Relaxed structures from a DFT study of 1,4-di-tert-butyl-1,4-diazabutadiene adsorbed on bare Cu(111)

They can include metastable forms and reference structures, such as a clean host or a free molecule. Learned potentials proposed many of the starting structures, and made any amorphous part.

The free adsorbate (C10H20N2), relaxed in vdW-DF2:
32
C10H20N2
C -3.879 0.024 0.994
C -3.029 -0.578 -0.155
C -3.271 0.218 -1.459
C -3.416 -2.065 -0.365
N -1.627 -0.592 0.343
C -0.686 0.02 -0.27
C 0.687 -0.025 0.267
N 1.627 0.59 -0.344
C 3.029 0.577 0.155
C 3.275 -0.235 1.447
C 3.884 -0.002 -1.003
C 3.407 2.064 0.387
H -4.941 -0.022 0.743
H -3.608 1.068 1.165
H -3.711 -0.529 1.919
H -4.327 0.159 -1.73
H -2.69 -0.186 -2.291
H -3.016 1.273 -1.341
H -2.816 -2.507 -1.163
H -3.245 -2.634 0.549
H -4.471 -2.145 -0.64
H -0.805 0.599 -1.191
H 0.806 -0.605 1.187
H 2.695 0.155 2.286
H 3.022 -1.29 1.314
H 4.332 -0.178 1.718
H 3.712 0.563 -1.92
H 3.62 -1.046 -1.188
H 4.945 0.047 -0.75
H 2.803 2.491 1.19
H 4.46 2.147 0.664
H 3.233 2.645 -0.519
